Relaxed point defects in Sr3Zn4As2O4 (I4/mmm)

Each is one defect in a periodic cell, named by the atoms that it adds and removes. Nearby atoms may have rearranged, and its site needn't be the most stable one. Unless it was free, the lattice is the bulk crystal's, which may come from another functional.

Zn in place of one As atom (As17O36Sr27Zn37, charge -1), loosely relaxed in r2SCAN:
117
Lattice="12.2221 0 0 0 12.2221 0 6.111 6.111 12.8164" pbc="T T T"
Sr 2.01 2.012 0.015
Sr 6.104 2.045 -0.001
Sr 10.216 2.005 0.003
Sr 2.008 10.21 0
Sr 10.213 10.212 0.013
O 8.139 2.04 1.716
O 4.091 2.053 1.717
O 12.221 2.081 1.675
O 2.056 4.089 1.719
O 6.117 4.079 1.72
O 10.169 4.081 1.719
O 4.088 6.106 1.72
O 8.139 6.11 1.717
O 12.219 6.106 1.706
O 2.053 8.126 1.718
O 6.117 8.14 1.718
O 10.17 8.129 1.716
O 12.228 10.132 1.662
O 4.086 10.167 1.719
O 8.135 10.174 1.716
O 2.085 12.216 1.661
O 6.111 12.22 1.706
O 10.155 12.221 1.674
Zn 4.08 4.074 1.827
Zn 8.144 4.075 1.835
Zn 12.229 4.076 1.809
Zn 4.083 8.138 1.84
Zn 8.148 8.145 1.829
Zn 12.222 8.14 1.801
Zn 4.08 12.224 1.8
Zn 8.152 12.216 1.81
Zn 12.23 12.209 2.197
Sr 10.177 2.038 3.231
Sr 2.046 10.169 3.23
Sr 2.043 2.035 3.256
Sr 6.115 2.029 3.262
Sr 2.034 6.106 3.262
Sr 6.115 6.108 3.266
Sr 10.183 6.108 3.263
Sr 6.114 10.187 3.261
Sr 10.181 10.173 3.258
Zn 12.232 12.213 4.741
As 12.235 4.047 4.889
As 4.073 4.073 4.9
As 8.156 4.068 4.887
As 8.145 8.144 4.909
As 4.064 8.151 4.874
As 12.201 8.154 4.887
As 4.064 12.242 4.878
As 8.176 12.209 4.897
Zn 10.221 4.026 6.405
Zn 6.119 4.07 6.414
Zn 14.255 4.095 6.444
Zn 4.071 6.12 6.405
Zn 8.162 6.094 6.411
Zn 12.229 6.099 6.404
Zn 6.09 8.16 6.405
Zn 14.224 8.197 6.388
Zn 4.022 10.223 6.388
Zn 12.018 10.247 6.37
Zn 10.287 12.064 6.373
Zn 6.11 12.228 6.407
Zn 14.2 12.425 6.358
Zn 8.19 14.227 6.405
Zn 12.375 14.159 6.379
Zn 4.1 14.26 6.448
Zn 10.181 8.122 6.454
Zn 8.124 10.186 6.451
As 14.162 10.282 7.823
As 6.111 6.116 7.932
As 10.196 6.065 7.945
As 14.261 6.164 7.937
As 6.056 10.192 7.94
As 10.247 14.19 7.877
As 6.153 14.257 7.948
As 10.084 10.096 8.062
As 14.347 14.361 8.057
Sr 12.214 8.152 9.549
Sr 16.28 8.17 9.545
Sr 12.221 12.224 9.538
Sr 16.292 12.228 9.55
Sr 8.162 16.285 9.544
Sr 8.13 8.132 9.565
Sr 8.146 12.218 9.55
Sr 12.225 16.298 9.55
Sr 16.316 16.318 9.569
Zn 6.112 6.114 10.942
Zn 10.167 10.171 10.949
Zn 14.275 14.277 10.948
Zn 10.183 6.106 10.991
Zn 14.259 6.119 10.977
Zn 6.102 10.188 10.982
Zn 14.249 10.193 10.989
Zn 6.116 14.261 10.984
Zn 10.191 14.256 10.964
O 8.142 6.101 11.077
O 12.223 6.113 11.099
O 16.299 6.126 11.078
O 6.099 8.149 11.079
O 10.181 8.132 11.121
O 14.255 8.159 11.082
O 8.129 10.181 11.118
O 12.217 10.184 11.098
O 16.283 10.189 11.085
O 6.109 12.221 11.099
O 10.184 12.219 11.096
O 14.257 12.224 11.096
O 8.153 14.256 11.087
O 12.227 14.259 11.098
O 16.311 14.262 11.12
O 6.122 16.302 11.076
O 10.189 16.293 11.089
O 14.263 16.315 11.118
Sr 8.159 12.213 12.812
Sr 12.22 12.223 12.81
Sr 16.285 12.227 12.813
Sr 12.229 16.286 12.812

Zn in place of one As atom (As17O36Sr27Zn37, charge -3), relaxed in r2SCAN:
117
Lattice="12.2221 0 0 0 12.2221 0 6.111 6.111 12.8164" pbc="T T T"
Sr 2.016 2.018 0.018
Sr 10.208 2.015 0.017
Sr 2.015 10.205 0.017
Sr 10.206 10.207 0.018
O 12.219 2.103 1.642
O 12.22 10.133 1.647
O 2.088 12.225 1.645
O 10.13 12.224 1.642
O 4.095 2.056 1.727
O 8.119 2.051 1.73
O 2.052 4.101 1.725
O 6.108 4.089 1.73
O 10.158 4.101 1.73
O 4.085 6.113 1.729
O 8.127 6.116 1.729
O 12.218 6.113 1.693
O 2.048 8.128 1.724
O 6.105 8.138 1.727
O 10.164 8.128 1.729
O 4.088 10.17 1.725
O 8.123 10.173 1.728
O 6.106 12.222 1.693
Zn 12.218 4.086 1.819
Zn 12.22 8.148 1.806
Zn 4.075 12.225 1.804
Zn 8.141 12.226 1.821
Zn 4.069 4.076 1.868
Zn 8.14 4.075 1.87
Zn 4.068 8.148 1.867
Zn 8.14 8.15 1.865
Zn 12.215 12.223 2.181
Sr 2.03 2.039 3.272
Sr 6.102 2.032 3.289
Sr 10.183 2.039 3.275
Sr 2.03 6.116 3.287
Sr 6.107 6.113 3.29
Sr 10.183 6.117 3.288
Sr 2.032 10.189 3.28
Sr 6.102 10.191 3.287
Sr 10.181 10.187 3.278
Zn 12.217 12.231 4.658
As 4.059 4.061 4.915
As 8.158 4.059 4.915
As 12.223 4.108 4.89
As 12.225 8.143 4.896
As 4.053 8.164 4.918
As 8.157 8.164 4.923
As 4.076 12.225 4.895
As 8.109 12.222 4.894
Zn 12.229 10.372 6.216
Zn 10.345 12.218 6.196
Zn 14.081 12.227 6.218
Zn 12.221 14.102 6.199
Zn 6.108 4.044 6.421
Zn 4.048 6.111 6.42
Zn 8.173 6.107 6.422
Zn 12.224 6.127 6.374
Zn 6.104 8.168 6.422
Zn 6.092 12.221 6.381
Zn 10.236 4.025 6.451
Zn 14.206 4.028 6.46
Zn 10.237 8.194 6.458
Zn 14.207 8.199 6.475
Zn 4.025 10.237 6.461
Zn 8.201 10.239 6.466
Zn 4.034 14.21 6.461
Zn 8.196 14.205 6.462
As 6.111 6.105 7.933
As 10.201 6.104 7.941
As 14.25 6.107 7.945
As 6.117 10.193 7.944
As 6.116 14.245 7.948
As 10.192 10.18 7.997
As 14.274 10.178 8.011
As 10.199 14.247 7.984
As 14.267 14.258 7.998
Sr 8.157 8.143 9.537
Sr 12.225 8.141 9.532
Sr 16.302 8.144 9.542
Sr 8.153 12.218 9.529
Sr 12.228 12.219 9.488
Sr 16.302 12.219 9.532
Sr 8.154 16.291 9.539
Sr 12.225 16.293 9.529
Sr 16.302 16.29 9.541
Zn 6.118 6.106 10.93
Zn 10.185 10.177 10.905
Zn 14.269 10.174 10.908
Zn 10.185 14.26 10.909
Zn 14.268 14.26 10.911
Zn 10.187 6.104 10.991
Zn 14.266 6.106 10.971
Zn 6.117 10.179 10.973
Zn 6.115 14.253 10.99
O 8.148 6.105 11.075
O 12.226 6.106 11.097
O 16.308 6.105 11.076
O 6.12 8.137 11.075
O 10.187 8.134 11.122
O 14.265 8.132 11.123
O 8.144 10.18 11.117
O 12.227 10.179 11.097
O 16.312 10.179 11.124
O 6.116 12.216 11.098
O 10.188 12.218 11.096
O 14.265 12.217 11.097
O 8.144 14.254 11.115
O 12.226 14.257 11.097
O 16.309 14.256 11.124
O 6.117 16.295 11.076
O 10.189 16.299 11.117
O 14.264 16.302 11.12
Sr 12.224 8.164 12.812
Sr 8.166 12.218 12.811
Sr 12.222 12.219 12.791
Sr 16.276 12.219 12.813
Sr 12.224 16.278 12.811

Zn in place of one As atom (As17O36Sr27Zn37, charge +2, atomic moments summing to 0.5 μB), relaxed in r2SCAN:
117
Lattice="12.2221 0 0 0 12.2221 0 6.111 6.111 12.8164" pbc="T T T"
O 4.082 2.045 1.693
O 8.146 2.04 1.691
O 12.225 2.041 1.736
O 2.04 4.081 1.694
O 6.117 4.075 1.704
O 10.187 4.079 1.693
O 4.078 6.111 1.704
O 8.15 6.111 1.702
O 12.222 6.114 1.744
O 2.045 8.14 1.692
O 6.116 8.147 1.702
O 10.182 8.144 1.69
O 4.085 10.182 1.692
O 8.143 10.188 1.691
O 12.226 10.174 1.72
O 2.053 12.222 1.723
O 6.113 12.226 1.743
O 10.185 12.222 1.734
Zn 4.085 4.084 1.799
Zn 8.145 4.083 1.795
Zn 12.226 4.078 1.816
Zn 4.086 8.142 1.797
Zn 8.144 8.143 1.792
Zn 12.227 8.146 1.806
Zn 4.083 12.224 1.809
Zn 8.15 12.224 1.812
Zn 12.231 12.218 1.933
Sr 2.078 2.071 3.22
Sr 10.15 2.073 3.221
Sr 2.051 6.11 3.249
Sr 10.173 6.11 3.249
Sr 2.078 10.147 3.216
Sr 10.153 10.146 3.217
Sr 6.115 10.173 3.248
Sr 6.115 2.051 3.251
Sr 6.115 6.11 3.256
As 12.219 4.014 4.893
As 4.077 4.079 4.859
As 8.14 4.078 4.864
As 4.079 8.139 4.859
As 8.139 8.141 4.857
As 12.219 8.201 4.883
As 4.025 12.223 4.888
As 8.208 12.223 4.892
Zn 12.224 12.213 4.876
Zn 6.102 4.09 6.395
Zn 10.157 4.095 6.387
Zn 14.282 4.091 6.377
Zn 4.091 6.103 6.395
Zn 8.135 6.11 6.391
Zn 6.11 8.129 6.393
Zn 10.153 8.128 6.376
Zn 14.287 8.121 6.375
Zn 4.1 10.156 6.378
Zn 8.131 10.156 6.376
Zn 4.094 14.29 6.381
Zn 8.12 14.289 6.387
Zn 12.217 6.107 6.478
Zn 12.218 10.119 6.502
Zn 6.117 12.218 6.481
Zn 10.147 12.247 6.505
Zn 14.327 12.23 6.506
Zn 12.206 14.279 6.498
As 6.113 6.11 7.931
As 10.177 6.118 7.929
As 14.266 6.111 7.926
As 6.113 10.174 7.927
As 10.187 10.194 7.915
As 14.255 10.189 7.91
As 6.104 14.265 7.93
As 10.174 14.272 7.942
As 14.252 14.261 7.922
Sr 8.138 8.142 9.551
Sr 12.22 8.142 9.565
Sr 16.305 8.14 9.551
Sr 8.138 12.224 9.564
Sr 12.218 12.224 9.574
Sr 16.3 12.222 9.565
Sr 8.135 16.309 9.551
Sr 12.219 16.305 9.564
Sr 16.302 16.306 9.551
Zn 6.109 6.112 10.979
Zn 10.181 6.11 10.99
Zn 14.259 6.11 10.984
Zn 6.107 10.184 10.988
Zn 10.18 10.183 11.002
Zn 14.256 10.182 11.003
Zn 6.107 14.261 10.986
Zn 10.178 14.261 10.995
Zn 14.256 14.259 10.998
O 8.144 6.113 11.096
O 12.221 6.112 11.109
O 16.295 6.112 11.098
O 6.109 8.148 11.098
O 10.18 8.147 11.08
O 14.262 8.148 11.079
O 8.145 10.18 11.078
O 12.218 10.182 11.099
O 16.291 10.18 11.081
O 6.108 12.22 11.109
O 10.181 12.221 11.1
O 14.259 12.22 11.097
O 8.142 14.263 11.082
O 12.218 14.261 11.099
O 16.293 14.262 11.079
O 6.108 16.299 11.096
O 10.18 16.298 11.084
O 14.262 16.295 11.077
Sr 8.139 8.137 12.802
Sr 12.223 8.147 12.811
Sr 16.308 8.137 12.803
Sr 8.147 12.224 12.809
Sr 12.221 12.223 12.814
Sr 16.298 12.222 12.809
Sr 8.14 16.305 12.8
Sr 12.222 16.298 12.807
Sr 16.308 16.306 12.8

Zn in place of one As atom (As17O36Sr27Zn37, charge -2, atomic moments summing to 0.5 μB), relaxed in r2SCAN:
117
Lattice="12.2221 0 0 0 12.2221 0 6.111 6.111 12.8164" pbc="T T T"
Sr 2.013 2.014 0.017
Sr 10.211 2.011 0.012
Sr 2.011 10.209 0.012
Sr 10.208 10.21 0.017
O 8.126 2.049 1.723
O 4.094 2.056 1.723
O 12.219 2.091 1.656
O 2.052 4.096 1.721
O 6.109 4.086 1.723
O 10.164 4.093 1.724
O 4.085 6.11 1.722
O 8.132 6.112 1.723
O 12.218 6.111 1.701
O 2.049 8.127 1.72
O 6.109 8.137 1.722
O 10.165 8.127 1.723
O 12.221 10.134 1.656
O 4.089 10.169 1.722
O 8.125 10.172 1.723
O 2.087 12.222 1.655
O 6.108 12.222 1.702
O 10.137 12.223 1.657
Zn 4.072 4.076 1.847
Zn 12.223 4.081 1.815
Zn 8.142 8.147 1.847
Zn 12.219 8.145 1.805
Zn 4.077 12.225 1.806
Zn 8.144 12.222 1.817
Zn 8.141 4.075 1.855
Zn 4.072 8.144 1.852
Zn 12.22 12.219 2.193
Sr 2.038 2.04 3.267
Sr 6.108 2.034 3.28
Sr 10.18 2.04 3.259
Sr 2.032 6.112 3.278
Sr 6.109 6.111 3.284
Sr 10.183 6.111 3.28
Sr 2.039 10.18 3.26
Sr 6.106 10.187 3.279
Sr 10.178 10.178 3.27
Zn 12.217 12.221 4.7
As 4.066 4.067 4.912
As 8.156 4.063 4.901
As 12.235 4.073 4.895
As 12.208 8.145 4.895
As 4.061 8.16 4.899
As 8.15 8.153 4.916
As 4.069 12.238 4.893
As 8.139 12.21 4.895
Zn 12.13 10.315 6.292
Zn 10.315 12.133 6.291
Zn 14.123 12.315 6.293
Zn 12.311 14.122 6.289
Zn 10.231 4.027 6.429
Zn 6.115 4.058 6.42
Zn 4.062 6.118 6.417
Zn 8.167 6.1 6.421
Zn 12.227 6.106 6.387
Zn 6.098 8.165 6.418
Zn 14.219 8.187 6.426
Zn 4.029 10.232 6.427
Zn 6.1 12.227 6.388
Zn 8.19 14.219 6.428
Zn 14.241 4.056 6.46
Zn 10.205 8.161 6.458
Zn 8.167 10.207 6.457
Zn 4.059 14.243 6.461
As 6.112 6.111 7.936
As 10.198 6.086 7.942
As 14.256 6.131 7.944
As 6.09 10.194 7.94
As 14.22 10.224 7.92
As 10.231 14.216 7.923
As 6.133 14.254 7.944
As 10.147 10.142 8.027
As 14.3 14.299 8.027
Sr 8.143 8.137 9.548
Sr 12.22 8.146 9.534
Sr 16.291 8.158 9.538
Sr 8.15 12.219 9.533
Sr 12.225 12.222 9.515
Sr 16.299 12.225 9.535
Sr 8.159 16.286 9.537
Sr 12.225 16.297 9.535
Sr 16.309 16.304 9.551
Zn 6.115 6.11 10.931
Zn 10.18 10.175 10.919
Zn 14.263 10.186 10.94
Zn 10.19 14.259 10.937
Zn 14.273 14.27 10.93
Zn 10.185 6.105 10.987
Zn 14.263 6.114 10.969
Zn 6.112 10.183 10.972
Zn 6.116 14.257 10.983
O 8.146 6.103 11.076
O 12.225 6.11 11.098
O 16.303 6.116 11.077
O 6.109 8.144 11.077
O 10.185 8.134 11.12
O 14.261 8.148 11.098
O 8.139 10.181 11.117
O 12.225 10.182 11.095
O 16.299 10.185 11.1
O 6.113 12.219 11.098
O 10.187 12.22 11.096
O 14.263 12.222 11.096
O 8.151 14.255 11.099
O 12.227 14.26 11.097
O 16.311 14.259 11.122
O 6.12 16.298 11.076
O 10.189 16.295 11.101
O 14.263 16.309 11.12
Sr 12.219 8.16 12.812
Sr 8.161 12.216 12.811
Sr 12.222 12.221 12.799
Sr 16.282 12.224 12.813
Sr 12.226 16.284 12.813
